Relaxed crystal structures

Hf3Co8Ga (R3m), relaxed in r2SCAN:
{"group": "R3m", "cell": {"a": 4.826, "c": 23.633}, "sites": [["Hf", "3a", 0, 0, 0], ["Hf", "3a", 0, 0, 0.1274], ["Hf", "3a", 0, 0, 0.5096], ["Co", "3a", 0, 0, 0.3168], ["Co", "3a", 0, 0, 0.8166], ["Co", "9b", 0.1662, 0.8338, 0.3996], ["Co", "9b", 0.1659, 0.8341, 0.8997], ["Ga", "3a", 0, 0, 0.6327]]}

Hf3Co8Ga (R-3m), relaxed in r2SCAN:
{"group": "R-3m", "cell": {"a": 4.811, "c": 23.955}, "sites": [["Hf", "3a", 0, 0, 0], ["Hf", "6c", 0, 0, 0.1362], ["Ga", "3b", 0, 0, 0.5], ["Co", "6c", 0, 0, 0.3366], ["Co", "18h", 0.5044, 0.4956, 0.0823]]}

Nb6Co16Ge7 (Fm-3m), relaxed in r2SCAN:
{"group": "Fm-3m", "cell": {"a": 11.364}, "sites": [["Nb", "24e", 0.2977, 0, 0], ["Co", "32f", 0.1191, 0.1191, 0.1191], ["Co", "32f", 0.3289, 0.3289, 0.3289], ["Ge", "4a", 0, 0, 0], ["Ge", "24d", 0, 0.25, 0.25]]}

Mn5FeCo6 (Cmmm), relaxed in r2SCAN:
{"group": "Cmmm", "cell": {"a": 4.019, "b": 12.05, "c": 5.68}, "sites": [["Mn", "2a", 0, 0, 0], ["Mn", "4i", 0, 0.3335, 0], ["Mn", "4j", 0, 0.3328, 0.5], ["Fe", "2d", 0, 0, 0.5], ["Co", "4l", 0, 0.5, 0.2531], ["Co", "8n", 0, 0.1656, 0.2513]]}
